Relaxed point defects in La2MgTiO6 (P21/c)

Each is one defect in a periodic cell, named by the atoms that it adds and removes. Nearby atoms may have rearranged, and its site needn't be the most stable one. Unless it was free, the lattice is the bulk crystal's, which may come from another functional.

One O vacancy (La16Mg8O47Ti8, charge +2), loosely relaxed in r2SCAN:
79
Lattice="-11.1167 0 -0.0056 -5.5507 5.5883 7.862 5.5507 5.5883 -7.862" pbc="T T T"
Mg -0.013 5.588 -7.86
La 2.749 5.402 -5.898
O -5.909 5.79 -5.883
La -2.753 5.351 -5.769
O -0.402 5.688 -5.844
O -4.422 4.003 -4.259
O 1.153 4.015 -4.239
O -3.99 6.732 -4.206
O 1.567 6.743 -4.223
Mg -2.778 8.368 -3.953
Mg -8.347 2.785 -3.925
Ti -5.546 5.6 -3.933
Ti 0.021 5.581 -3.922
O -1.585 4.454 -3.671
O -7.117 4.439 -3.63
O -6.714 7.17 -3.601
O -1.135 7.163 -3.628
La -5.523 2.954 -2.022
La -0.085 2.98 -1.972
O -5.13 5.479 -2.029
O 0.424 5.487 -2.016
La -2.741 5.788 -1.961
La -8.302 5.885 -2.042
La -0.066 8.557 -1.984
O -3.171 2.666 -1.923
O -8.788 8.341 -1.915
O -3.182 8.282 -1.915
La -5.552 8.564 -1.937
O -8.855 2.533 -1.848
O -7.178 4.388 -0.383
O -6.911 1.57 -0.333
O -1.178 1.643 -0.265
O -1.64 4.358 -0.31
O -6.81 7.211 -0.343
O -1.232 7.212 -0.3
O -7.138 9.918 -0.341
O -1.639 9.931 -0.335
Ti -8.22 2.95 -0.07
Ti -2.788 2.79 -0.003
Mg -11.108 5.574 -0.014
Mg -5.542 5.596 -0.014
Ti -8.31 8.413 -0.003
Ti -2.782 8.369 0.009
Mg -0.126 11.101 -0.006
O -3.938 1.226 0.319
O -9.93 3.794 0.284
O -4.352 3.931 0.274
O -9.504 6.847 0.332
O -3.944 6.815 0.318
O -4.314 9.546 0.31
O -9.791 9.715 0.362
O -7.979 2.775 1.84
O -2.417 2.905 1.925
La -2.81 5.421 1.944
La -11.073 8.196 1.931
O -7.894 8.469 1.918
O -2.341 8.486 1.915
La -5.504 2.601 1.986
La -8.365 5.461 2.009
O -11.509 5.638 2.002
O -5.997 5.667 2.006
La -5.499 8.194 1.964
La -11.194 2.728 2.073
O -4.404 4.029 3.632
O -9.912 4.055 3.623
O -4.009 6.744 3.589
O -9.575 6.777 3.613
Mg -2.796 2.813 3.934
Ti -11.097 5.602 3.924
Ti -5.55 5.595 3.935
Mg -8.32 8.367 3.93
O -12.619 4.387 4.185
O -7.092 4.412 4.228
O -12.274 7.145 4.237
O -6.721 7.133 4.243
O -10.7 5.516 5.839
La -13.803 5.684 5.81
O -5.104 5.538 5.887
La -8.316 5.736 5.877

One O vacancy (La16Mg8O47Ti8, charge +1, atomic moments summing to 0.4 μB), relaxed in r2SCAN:
79
Lattice="-11.1167 0 -0.0056 -5.5507 5.5883 7.862 5.5507 5.5883 -7.862" pbc="T T T"
La 2.743 5.4 -5.895
O -5.956 5.732 -5.863
La -2.779 5.377 -5.835
O -0.42 5.69 -5.848
O -4.418 4.01 -4.265
O 1.149 4.016 -4.255
O -4.004 6.739 -4.238
O 1.559 6.743 -4.234
Ti -5.555 5.589 -3.933
Ti 0.008 5.582 -3.926
Mg -2.779 8.373 -3.943
O -7.117 4.432 -3.618
O -1.572 4.448 -3.645
O -6.713 7.161 -3.597
O -1.139 7.164 -3.616
La -5.552 2.962 -1.993
La -0.059 2.977 -1.961
O -5.125 5.478 -2.023
O 0.427 5.486 -2.018
La -8.301 5.839 -2.012
La -2.742 5.784 -1.967
La -5.571 8.569 -1.952
La -0.053 8.568 -1.975
O -8.82 2.6 -1.889
O -3.188 2.681 -1.921
O -8.782 8.313 -1.917
O -3.194 8.282 -1.916
O -7.178 4.366 -0.359
O -6.856 1.591 -0.335
O -1.209 1.632 -0.29
O -1.636 4.361 -0.324
O -6.799 7.214 -0.34
O -1.228 7.216 -0.309
O -7.159 9.932 -0.338
O -1.627 9.939 -0.334
Mg -5.558 0 -0.001
Ti -2.782 2.793 0.003
Ti -8.27 2.885 -0.046
Mg -11.11 5.579 -0.012
Mg -5.547 5.593 -0.009
Ti -8.322 8.401 -0.002
Ti -2.777 8.374 0.005
Mg -0.068 11.136 -0.002
O -3.938 1.23 0.328
O -9.913 3.871 0.294
O -4.34 3.942 0.298
O -9.49 6.825 0.327
O -3.936 6.816 0.324
O -4.315 9.546 0.312
O -9.838 9.627 0.339
O -7.947 2.825 1.876
O -2.377 2.901 1.921
La -11.073 8.194 1.942
O -7.898 8.477 1.912
O -2.34 8.484 1.914
La -5.514 2.603 1.976
La -11.133 2.673 2.02
La -8.37 5.431 1.994
La -2.803 5.408 1.955
O -11.522 5.662 2.006
O -5.999 5.678 2.007
La -5.51 8.195 1.959
O -9.932 4.038 3.613
O -4.403 4.024 3.611
O -4.009 6.747 3.588
O -9.568 6.764 3.61
Mg -2.783 2.807 3.932
Ti -11.107 5.593 3.926
Ti -5.549 5.595 3.93
Mg -13.895 8.376 3.931
Mg -8.325 8.378 3.927
O -12.637 4.408 4.221
O -7.096 4.421 4.234
O -6.712 7.147 4.248
O -12.266 7.151 4.246
O -10.683 5.505 5.84
La -13.827 5.733 5.846
O -5.115 5.518 5.864
La -8.3 5.759 5.884

One La vacancy (La15Mg8O48Ti8, charge -3), loosely relaxed in r2SCAN:
79
Lattice="-11.1167 0 -0.0056 -5.5507 5.5883 7.862 5.5507 5.5883 -7.862" pbc="T T T"
La -2.817 5.372 -5.891
O -6.01 5.674 -5.878
O -0.457 5.691 -5.857
La 2.734 5.384 -5.823
O 1.471 6.831 -4.365
O 1.154 4.033 -4.259
O -3.983 6.716 -4.256
O -4.374 4.026 -4.248
Mg -8.34 2.797 -3.909
Mg -2.781 2.798 -3.923
Ti -5.634 5.593 -3.891
Ti 0.062 5.622 -3.878
Mg -8.341 8.316 -3.915
Mg -2.801 8.376 -3.938
O -7.003 4.333 -3.735
O -1.55 4.419 -3.653
O -6.615 7.237 -3.746
O -1.162 7.201 -3.617
La -5.673 3.047 -1.952
La 0.022 3.061 -1.958
O -5.109 5.53 -2.014
O 0.241 5.536 -2.03
La -2.696 5.772 -2.027
La -5.647 8.517 -1.973
La -0.002 8.528 -1.96
O -8.766 2.585 -1.919
O -3.262 2.701 -1.913
O -3.258 8.276 -1.915
O -8.742 8.47 -1.91
O -1.224 1.641 -0.372
O -1.634 9.943 -0.351
O -6.791 1.584 -0.339
O -1.634 4.363 -0.326
O -1.25 7.226 -0.336
O -7.164 9.943 -0.3
O -7.082 4.235 -0.202
O -6.724 7.296 -0.193
Ti -8.35 8.291 -0.051
Ti -8.321 2.831 -0.05
Ti -2.776 2.793 0.001
Mg -11.089 5.615 -0.027
Mg -5.598 5.602 -0.019
Ti -2.792 8.37 0.007
Mg -5.553 11.158 0.006
Mg 0.002 11.168 -0.006
O -9.499 1.213 0.333
O -3.909 1.208 0.328
O -9.896 3.953 0.294
O -4.304 3.967 0.336
O -3.934 6.808 0.337
O -9.884 9.556 0.331
O -9.564 6.889 0.412
O -4.316 9.546 0.355
La -5.577 2.598 1.93
O -7.962 2.864 1.92
O -2.321 2.885 1.898
La -8.385 5.389 1.901
O -7.921 8.472 1.931
O -2.35 8.456 1.914
La -11.034 2.539 1.956
La -2.818 5.383 1.971
O -11.556 5.703 2.013
O -6.018 5.708 2.029
La -5.578 8.223 1.969
La -11.066 8.264 1.998
O -9.957 4.019 3.558
O -4.41 4.03 3.57
O -9.546 6.727 3.618
O -4.017 6.752 3.599
Ti -11.114 5.572 3.926
Ti -5.553 5.589 3.931
O -12.663 4.423 4.226
O -7.12 4.437 4.242
O -12.251 7.133 4.28
O -6.693 7.17 4.311
O -10.658 5.422 5.842
O -5.12 5.44 5.842
La -13.839 5.708 5.939
La -8.294 5.785 5.887

One Mg vacancy (La16Mg7O48Ti8, charge -2), loosely relaxed in r2SCAN:
79
Lattice="-11.1167 0 -0.0056 -5.5507 5.5883 7.862 5.5507 5.5883 -7.862" pbc="T T T"
La -2.891 5.341 -5.95
La 2.798 5.396 -5.939
O -6.025 5.662 -5.752
O -0.474 5.695 -5.845
O -4.402 4.006 -4.273
O 1.156 4.028 -4.276
O -4.001 6.735 -4.279
O 1.559 6.732 -4.282
Mg -2.782 2.794 -3.934
Mg 2.775 2.795 -3.93
Ti -5.567 5.583 -3.919
Ti -0.009 5.602 -3.936
O -7.095 4.398 -3.569
O -1.555 4.43 -3.631
O -6.724 7.144 -3.551
O -1.117 7.181 -3.564
La -5.592 2.985 -1.97
La -0.021 2.96 -1.967
O 0.426 5.436 -2.017
O -5.081 5.472 -2.005
La -8.319 5.778 -1.981
La -2.721 5.781 -1.986
La -5.605 8.58 -1.97
O -8.763 2.682 -1.921
O -3.223 2.749 -1.915
O -3.253 8.217 -1.93
O -8.795 8.291 -1.929
La -0.056 8.738 -1.84
O -7.179 4.386 -0.371
O -6.767 7.219 -0.36
O -1.766 9.919 -0.362
O -6.735 1.665 -0.322
O -1.259 1.752 -0.34
O -1.664 4.429 -0.295
O -1.221 7.247 -0.307
O -7.202 9.962 -0.33
Mg -5.558 0.001 -0.003
Ti -8.312 2.799 0.009
Ti -2.773 2.825 0.01
Mg -5.558 5.589 -0.004
Mg 0 5.589 0
Ti -8.344 8.353 -0.017
Ti -2.805 8.378 -0.014
O -3.914 1.215 0.325
O -9.897 3.93 0.303
O -9.452 6.748 0.292
O -9.856 9.428 0.335
O -4.382 9.512 0.317
O -9.353 1.259 0.352
O -4.351 3.958 0.353
O -3.937 6.791 0.365
La -11.057 2.434 1.839
O -2.32 2.884 1.923
O -7.861 2.962 1.924
O -7.895 8.43 1.91
O -2.356 8.494 1.917
La -5.51 2.597 1.965
La -8.393 5.396 1.98
La -2.799 5.398 1.977
O -11.541 5.742 2.012
O -6.036 5.703 1.996
La -11.098 8.223 1.956
La -5.524 8.188 1.965
O -4.393 4.032 3.547
O -9.998 3.998 3.558
O -9.564 6.75 3.622
O -4.021 6.779 3.563
Mg -8.333 2.794 3.928
Mg -2.775 2.794 3.931
Ti -11.108 5.574 3.932
Ti -5.549 5.594 3.909
O -12.674 4.443 4.276
O -7.114 4.442 4.274
O -12.271 7.151 4.267
O -6.714 7.17 4.267
O -5.093 5.515 5.742
O -10.639 5.481 5.84
La -13.91 5.781 5.931
La -8.223 5.844 5.941

One Ti vacancy (La16Mg8O48Ti7, charge -4), relaxed in r2SCAN:
79
Lattice="-11.1167 0 -0.0056 -5.5507 5.5883 7.862 5.5507 5.5883 -7.862" pbc="T T T"
Mg -0.005 5.581 -7.848
O -5.96 5.6 -6.022
La 2.935 5.382 -5.778
O -0.498 5.672 -5.833
La -2.99 5.325 -5.746
O 1.055 3.961 -4.252
O 1.567 6.731 -4.285
O -4.326 3.839 -4.244
O -3.803 6.815 -4.249
Ti -0.002 5.589 -3.931
O -7.318 4.362 -3.622
O -1.571 4.448 -3.579
O -1.059 7.217 -3.614
O -6.794 7.341 -3.624
La -5.632 3.294 -2.178
La -2.944 5.796 -2.087
La -8.128 5.852 -2.126
O 0.495 5.506 -2.031
La -5.587 8.45 -2.049
O -8.828 2.606 -1.904
O -3.242 2.682 -1.896
La -0.05 3.055 -1.909
O -3.206 8.287 -1.918
O -8.784 8.366 -1.926
La -0.035 8.541 -1.933
O -5.165 5.575 -1.849
O -1.243 1.618 -0.383
O -7.248 4.404 -0.353
O -1.656 4.386 -0.372
O -1.598 9.914 -0.394
O -6.75 1.684 -0.347
O -6.798 7.236 -0.32
O -1.262 7.204 -0.323
O -7.168 9.931 -0.307
Ti -8.338 2.795 -0.004
Ti -2.777 2.795 -0.001
Mg -0.001 5.598 -0.016
Ti -8.337 8.383 -0.004
Ti -2.778 8.383 -0.002
Mg -5.583 5.59 0.068
O -9.426 1.185 0.346
O -9.924 3.906 0.341
O -9.505 6.836 0.299
O -9.876 9.53 0.313
O -4.294 9.564 0.321
O -3.9 1.205 0.369
O -4.314 3.97 0.379
O -3.958 6.852 0.391
La -5.506 2.535 1.907
O -2.314 2.908 1.894
O -7.846 2.983 1.896
La -8.455 5.389 1.912
La -2.745 5.399 1.933
La -5.523 8.226 1.929
O -7.89 8.401 1.918
O -2.351 8.478 1.915
O -6.071 5.727 2.033
O -11.495 5.775 2.009
La -11.086 8.322 2.045
La -11.043 2.292 2.17
O -4.448 4.006 3.535
O -4 6.721 3.548
O -9.988 3.993 3.603
O -9.488 6.647 3.686
Mg -8.269 2.834 3.918
Mg -2.812 2.863 3.902
Ti -11.112 5.589 3.927
Ti -5.553 5.589 3.929
Mg -2.839 8.344 3.942
Mg -8.294 8.316 3.958
O -12.736 4.532 4.168
O -7.108 4.457 4.31
O -12.236 7.184 4.25
O -6.66 7.171 4.325
O -10.728 5.406 5.845
O -5.037 5.451 5.826
La -13.77 5.791 5.942
La -8.363 5.779 5.926
Mg -5.524 5.588 7.792

One Ti vacancy (La16Mg8O48Ti7, charge -3, atomic moments summing to 0.9 μB), loosely relaxed in r2SCAN:
79
Lattice="-11.1167 0 -0.0056 -5.5507 5.5883 7.862 5.5507 5.5883 -7.862" pbc="T T T"
Mg -0.006 5.583 -7.849
O -5.975 5.609 -6.017
La -2.974 5.309 -5.778
La 2.917 5.403 -5.802
O -0.497 5.669 -5.833
O 1.095 3.986 -4.255
O 1.553 6.744 -4.28
O -3.822 6.803 -4.251
O -4.329 3.844 -4.246
Ti -0.002 5.591 -3.932
O -7.301 4.375 -3.617
O -1.556 4.435 -3.585
O -1.1 7.193 -3.608
O -6.791 7.336 -3.625
La -5.607 3.259 -2.143
La -2.927 5.774 -2.063
La -8.145 5.877 -2.092
O 0.493 5.51 -2.032
La -5.596 8.455 -2.032
O -8.801 2.635 -1.916
O -3.235 2.687 -1.898
La -0.046 3.046 -1.914
O -5.151 5.564 -1.852
O -3.215 8.277 -1.915
O -8.779 8.369 -1.927
La -0.034 8.551 -1.941
O -1.244 1.617 -0.374
O -1.651 4.381 -0.37
O -1.599 9.912 -0.397
O -6.752 1.684 -0.342
O -7.24 4.399 -0.342
O -6.8 7.232 -0.32
O -1.261 7.203 -0.325
O -7.174 9.937 -0.297
Ti -8.338 2.795 -0.002
Ti -2.777 2.795 -0.001
Mg -0.001 5.597 -0.016
Ti -8.336 8.382 -0.005
Ti -2.779 8.383 -0.001
Mg -5.582 5.593 0.071
O -9.433 1.189 0.333
O -9.922 3.907 0.333
O -9.501 6.831 0.29
O -9.872 9.533 0.314
O -4.296 9.565 0.322
O -3.906 1.21 0.366
O -4.313 3.97 0.37
O -3.958 6.852 0.394
La -5.512 2.547 1.913
O -2.319 2.903 1.895
O -7.872 2.957 1.909
La -8.452 5.393 1.92
La -2.752 5.402 1.937
La -5.52 8.216 1.936
O -7.895 8.399 1.918
O -2.343 8.489 1.913
O -6.073 5.723 2.035
O -11.491 5.769 2.008
La -11.081 8.311 2.029
La -11.062 2.325 2.132
O -4.448 4.009 3.535
O -4.001 6.727 3.55
O -9.996 3.985 3.609
O -9.491 6.653 3.688
Mg -8.282 2.844 3.935
Mg -2.816 2.865 3.902
Ti -11.112 5.59 3.927
Ti -5.553 5.588 3.93
Mg -2.825 8.333 3.925
Mg -8.289 8.313 3.957
O -12.73 4.525 4.165
O -12.229 7.192 4.246
O -7.107 4.452 4.31
O -6.658 7.168 4.325
O -10.733 5.409 5.845
O -5.035 5.455 5.826
La -13.773 5.784 5.932
La -8.356 5.777 5.923
Mg -5.525 5.584 7.79

One interstitial O atom (La16Mg8O49Ti8, charge -2), loosely relaxed in r2SCAN:
81
Lattice="-11.1167 0 -0.0056 -5.5507 5.5883 7.862 5.5507 5.5883 -7.862" pbc="T T T"
La -2.774 5.539 -6.047
La 2.741 5.408 -5.91
O -5.992 5.631 -5.855
O -0.391 5.658 -5.842
O -4.369 4.021 -4.268
O 1.184 4.029 -4.275
O 1.585 6.743 -4.269
O -3.988 6.722 -4.249
Mg -2.736 2.828 -3.941
Ti -5.532 5.543 -3.936
Ti -0.003 5.578 -3.93
Mg -2.762 8.36 -3.916
O -7.078 4.387 -3.712
O -1.502 4.413 -3.58
O -6.679 7.128 -3.586
O -1.134 7.146 -3.6
La -5.509 2.74 -2.106
La -8.284 5.776 -2.084
O -5.166 5.401 -2.008
O 0.476 5.527 -2.025
La -0.033 8.526 -1.951
O -3.171 2.737 -1.909
O -8.642 2.796 -1.911
La 0.04 2.964 -1.87
La -2.772 5.684 -1.947
O -3.212 8.233 -1.914
O -8.782 8.273 -1.929
La -5.591 8.534 -1.942
O -1.514 4.313 -0.425
O -7.074 9.805 -0.386
O -1.266 1.564 -0.333
O -6.781 7.202 -0.338
O -1.275 7.155 -0.324
O -1.577 9.896 -0.339
O -7.13 1.204 -0.245
O -6.209 3.373 -0.121
O -7.882 4.875 -0.108
Ti -2.722 2.845 0.045
Ti -8.184 2.919 -0.012
Mg -5.674 5.405 0.004
Mg -11.082 5.568 -0.01
Ti -8.301 8.347 -0.002
Ti -2.786 8.344 -0.006
Mg -11.112 11.173 -0.006
Mg -5.553 11.159 -0.001
O -9.597 1.282 0.314
O -3.976 1.314 0.323
O -10.043 3.833 0.29
O -4 6.875 0.35
O -9.794 9.631 0.299
O -4.268 9.596 0.32
O -9.615 6.953 0.395
O -3.981 4.179 0.481
La -10.988 2.567 1.935
La -5.477 2.645 1.94
O -7.94 2.881 1.936
O -2.244 2.852 1.933
La -5.509 8.186 1.936
La -11.053 8.254 1.925
O -2.34 8.433 1.905
O -7.869 8.478 1.91
La -8.43 5.443 2.022
La -2.775 5.478 2.024
O -11.492 5.656 2.02
O -6.009 5.653 2.031
O -4.345 4.056 3.605
O -4.06 6.799 3.627
O -9.923 4.039 3.656
O -9.647 6.849 3.669
Mg -13.856 2.786 3.911
Ti -11.121 5.549 3.923
Ti -5.563 5.579 3.93
Mg -2.773 8.381 3.928
O -12.367 7.054 4.197
O -12.613 4.372 4.294
O -7.077 4.387 4.285
O -6.738 7.118 4.28
O -5.143 5.474 5.847
O -10.653 5.582 5.855
La -13.877 5.731 5.949
La -8.243 5.794 5.911

One interstitial O atom (La16Mg8O49Ti8, charge -1, atomic moments summing to 0.9 μB), loosely relaxed in r2SCAN:
81
Lattice="-11.1167 0 -0.0056 -5.5507 5.5883 7.862 5.5507 5.5883 -7.862" pbc="T T T"
La -2.78 5.426 -5.965
La 2.763 5.417 -5.934
O -5.973 5.633 -5.85
O -0.401 5.687 -5.848
O -4.35 4.013 -4.284
O 1.196 4.039 -4.274
O 1.596 6.744 -4.268
O -3.968 6.712 -4.246
Mg -2.74 2.81 -3.926
Ti -5.506 5.53 -3.923
Ti 0.016 5.598 -3.946
Mg -2.761 8.363 -3.92
O -7.06 4.387 -3.669
O -1.502 4.417 -3.618
O -6.665 7.131 -3.594
O -1.126 7.157 -3.612
La -8.274 5.804 -2.137
La -5.518 2.769 -2.032
O -5.099 5.43 -2.02
O 0.463 5.531 -2.028
La -2.727 5.733 -1.978
La -0.019 8.535 -1.955
O -8.709 2.725 -1.924
O -3.158 2.711 -1.909
La 0.003 2.971 -1.923
O -8.77 8.26 -1.93
O -3.195 8.256 -1.911
La -5.579 8.546 -1.939
O -1.583 4.356 -0.399
O -6.805 7.134 -0.365
O -6.94 1.386 -0.336
O -1.252 1.563 -0.317
O -1.245 7.175 -0.312
O -7.095 9.824 -0.338
O -1.573 9.908 -0.337
O -6.479 3.779 -0.183
O -8.223 4.767 -0.075
Ti -8.302 2.848 -0.011
Ti -2.716 2.828 0.033
Mg -11.073 5.548 0.001
Mg -5.501 5.54 0.001
Ti -8.322 8.314 0.007
Ti -2.755 8.361 -0.004
Mg -11.087 11.16 -0.004
Mg -5.548 11.153 0.006
O -10.182 3.707 0.233
O -9.489 1.189 0.321
O -3.99 1.319 0.318
O -3.963 6.864 0.346
O -9.811 9.575 0.308
O -4.262 9.59 0.323
O -9.587 6.911 0.422
O -4.075 4.096 0.46
La -5.54 2.675 1.887
O -7.972 2.891 1.925
O -2.249 2.856 1.929
La -11.06 8.222 1.945
O -7.855 8.43 1.918
O -2.334 8.459 1.91
La -11.005 2.534 1.985
La -2.766 5.433 1.995
O -11.499 5.655 2.028
O -5.972 5.683 2.022
La -5.483 8.204 1.959
La -8.34 5.489 2.134
O -4.371 4.022 3.579
O -4.025 6.775 3.616
O -9.922 4.036 3.66
O -9.618 6.818 3.683
Mg -13.861 2.799 3.904
Ti -11.12 5.549 3.933
Ti -5.519 5.577 3.938
Mg -13.875 8.374 3.929
O -12.314 7.091 4.23
O -12.63 4.391 4.285
O -7.077 4.4 4.26
O -6.734 7.104 4.253
O -5.116 5.468 5.843
O -10.656 5.532 5.86
La -8.254 5.772 5.919
La -13.842 5.747 5.964

One interstitial La atom (La17Mg8O48Ti8, charge +3), loosely relaxed in r2SCAN:
81
Lattice="-11.1167 0 -0.0056 -5.5507 5.5883 7.862 5.5507 5.5883 -7.862" pbc="T T T"
La -2.833 5.506 -5.869
La 2.72 5.46 -5.899
O -5.967 5.551 -5.856
O -0.411 5.583 -5.842
O 1.494 6.778 -4.28
O -4.484 3.925 -4.177
O 1.189 4.065 -4.147
O -4.04 6.637 -4.114
Mg -8.31 2.815 -3.893
Mg -2.8 2.916 -3.858
Ti -5.602 5.491 -3.874
Ti -0.014 5.636 -3.907
Mg -2.813 8.306 -3.914
Mg 2.744 8.357 -3.921
O -6.751 7.111 -3.678
O -1.17 7.177 -3.664
O -7.144 4.405 -3.586
O -1.547 4.458 -3.529
La -0.092 2.998 -1.961
O -5.259 5.436 -1.981
O 0.416 5.596 -1.999
La -2.82 5.8 -1.974
O -3.105 8.38 -1.957
La -5.572 8.507 -1.963
La -0.035 8.481 -1.989
O -3.185 2.572 -1.933
O -8.704 2.762 -1.906
La -5.543 2.926 -1.943
La -8.316 5.691 -1.886
O -8.76 8.2 -1.92
O -1.752 4.379 -0.361
O -7.187 9.944 -0.418
O -6.807 1.623 -0.299
O -1.191 7.263 -0.263
O -1.63 9.955 -0.337
O -1.27 1.596 -0.23
O -6.786 7.224 -0.211
Ti -8.355 2.671 -0.063
Mg -0.14 5.593 -0.079
Ti -2.721 8.414 -0.053
Ti -8.375 8.516 -0.116
Mg -5.57 0.013 -0.018
Ti -2.839 2.757 -0.02
O -7.362 4.397 0.017
Mg -5.485 5.578 -0.034
Mg -0.037 11.107 -0.034
O -10.177 3.733 0.121
O -3.875 6.843 0.136
O -9.498 1.093 0.17
O -4.405 3.89 0.226
O -9.929 9.49 0.222
O -4.304 9.607 0.216
O -3.997 1.246 0.364
O -9.458 6.773 0.44
O -8.153 2.58 1.924
O -2.439 2.899 1.919
La -9.369 4.651 1.95
La -2.882 5.398 1.915
O -2.494 8.481 1.921
O -7.893 8.721 1.925
La -11.329 2.292 1.956
La -5.603 2.638 1.958
O -11.569 5.586 2.011
O -5.423 5.75 1.972
La -7.489 6.548 1.979
La -11.096 8.163 1.955
La -5.187 8.483 1.966
O -9.549 6.627 3.531
O -4.443 3.958 3.697
O -10.201 3.794 3.807
O -3.908 6.722 3.81
O -7.194 4.54 3.862
Ti -5.433 5.551 3.961
Ti -11.275 5.61 4.058
O -6.67 7.208 4.103
O -12.252 7.183 4.225
O -12.758 4.459 4.292
O -5.288 5.437 5.825
O -10.703 5.559 5.843
La -8.287 5.692 5.791
La -13.962 5.784 5.892

One interstitial La atom (La17Mg8O48Ti8, charge +4, atomic moments summing to 0.9 μB), loosely relaxed in r2SCAN:
81
Lattice="-11.1167 0 -0.0056 -5.5507 5.5883 7.862 5.5507 5.5883 -7.862" pbc="T T T"
O -5.958 5.543 -5.857
La -2.84 5.509 -5.861
La 2.728 5.47 -5.885
O -0.402 5.566 -5.841
O 1.487 6.783 -4.272
O -4.48 3.929 -4.174
O 1.193 4.073 -4.119
O -4.043 6.64 -4.102
Mg -8.309 2.816 -3.892
Mg -2.801 2.917 -3.855
Ti -5.601 5.494 -3.874
Ti -0.015 5.637 -3.903
Mg -2.814 8.3 -3.914
Mg 2.739 8.357 -3.923
O -6.757 7.107 -3.686
O -1.171 7.177 -3.674
O -7.14 4.4 -3.585
O -1.546 4.456 -3.525
La -0.093 2.998 -1.961
O -5.262 5.439 -1.981
O 0.404 5.617 -1.99
La -2.822 5.79 -1.974
O -3.083 8.379 -1.955
La -5.561 8.494 -1.973
La -0.03 8.46 -1.983
O -3.187 2.573 -1.93
O -8.694 2.757 -1.907
La -5.547 2.92 -1.947
La -8.321 5.688 -1.893
O -8.76 8.205 -1.922
O -1.753 4.374 -0.35
O -7.186 9.952 -0.421
O -6.804 1.625 -0.291
O -1.628 9.954 -0.328
O -1.274 1.592 -0.231
O -6.788 7.226 -0.217
O -1.188 7.258 -0.232
Ti -8.359 2.662 -0.061
Mg -0.144 5.579 -0.07
Ti -2.722 8.433 -0.052
Ti -8.362 8.535 -0.125
Ti -2.843 2.748 -0.016
O -7.358 4.402 0.033
Mg -5.491 5.574 -0.041
Mg -0.034 11.105 -0.034
O -10.17 3.736 0.112
O -3.856 6.826 0.13
O -9.497 1.088 0.159
O -4.404 3.894 0.238
O -9.931 9.48 0.217
O -4.308 9.596 0.199
O -3.996 1.237 0.359
O -9.445 6.762 0.441
O -8.167 2.567 1.924
O -2.442 2.888 1.92
La -2.871 5.388 1.909
O -2.51 8.497 1.924
O -7.891 8.718 1.922
La -11.33 2.291 1.955
La -5.615 2.626 1.957
La -9.358 4.64 1.956
O -11.559 5.571 2.011
O -5.42 5.81 1.959
La -7.493 6.553 1.974
La -11.117 8.183 1.969
La -5.187 8.504 1.984
O -9.539 6.633 3.52
O -4.452 3.971 3.678
O -10.197 3.795 3.816
O -7.2 4.556 3.813
O -3.911 6.72 3.807
Ti -5.438 5.558 3.972
Ti -11.278 5.595 4.058
O -6.669 7.214 4.099
O -12.248 7.18 4.209
O -12.763 4.46 4.284
O -5.305 5.432 5.822
O -10.705 5.567 5.838
La -8.291 5.698 5.798
La -13.963 5.786 5.889
Mg -11.12 5.598 7.84

One interstitial La atom (La17Mg8O48Ti8, charge +2, atomic moments summing to 0.9 μB), loosely relaxed in r2SCAN:
81
Lattice="-11.1167 0 -0.0056 -5.5507 5.5883 7.862 5.5507 5.5883 -7.862" pbc="T T T"
La -2.834 5.502 -5.882
La 2.73 5.455 -5.895
O -5.961 5.568 -5.859
O -0.416 5.589 -5.843
O 1.495 6.77 -4.282
O -4.476 3.932 -4.193
O 1.183 4.059 -4.155
O -4.024 6.613 -4.107
Mg -8.311 2.816 -3.899
Mg -2.796 2.906 -3.865
Ti -5.598 5.489 -3.873
Ti -0.015 5.633 -3.908
Mg -2.816 8.294 -3.91
Mg 2.737 8.355 -3.92
O -6.757 7.101 -3.672
O -7.158 4.42 -3.617
O -1.166 7.174 -3.649
O -1.547 4.455 -3.522
La -5.56 2.887 -1.971
La -0.076 2.992 -1.966
O -5.267 5.416 -1.981
O 0.429 5.583 -2.003
La -2.828 5.793 -1.973
O -3.11 8.378 -1.956
La -5.592 8.537 -1.962
La -0.033 8.495 -1.983
O -3.193 2.581 -1.935
O -8.685 2.795 -1.902
La -8.298 5.694 -1.882
O -8.768 8.19 -1.916
O -1.748 4.375 -0.375
O -7.192 9.952 -0.422
O -6.802 1.639 -0.285
O -1.196 7.264 -0.287
O -1.629 9.958 -0.327
O -1.269 1.598 -0.243
O -6.787 7.224 -0.216
Mg -0.138 5.595 -0.089
Ti -2.726 8.408 -0.057
Ti -8.38 8.516 -0.11
Mg -5.565 0.021 -0.018
Ti -8.372 2.7 -0.041
Ti -2.842 2.763 -0.028
O -7.35 4.411 0.025
Mg -5.491 5.568 -0.031
Mg -0.023 11.113 -0.035
O -10.166 3.74 0.122
O -3.876 6.835 0.13
O -9.491 1.104 0.165
O -4.402 3.888 0.233
O -9.932 9.487 0.242
O -4.306 9.605 0.224
O -3.986 1.243 0.374
O -9.462 6.778 0.434
O -8.152 2.583 1.937
La -5.618 2.636 1.948
O -2.443 2.895 1.914
La -2.882 5.394 1.934
O -2.507 8.48 1.914
O -7.865 8.729 1.917
La -11.335 2.302 1.964
La -9.424 4.68 2.011
O -11.608 5.596 1.958
O -5.42 5.739 1.982
La -7.499 6.521 1.978
La -11.113 8.135 1.986
La -5.21 8.482 1.963
O -9.505 6.68 3.524
O -4.462 3.943 3.694
O -10.225 3.712 3.829
O -3.916 6.727 3.813
O -7.199 4.532 3.894
Ti -5.436 5.55 3.973
Ti -11.236 5.569 4.023
O -6.655 7.212 4.112
O -12.254 7.221 4.212
O -12.796 4.438 4.266
O -5.258 5.43 5.833
La -8.292 5.704 5.808
O -10.675 5.582 5.866
La -13.887 5.819 5.85
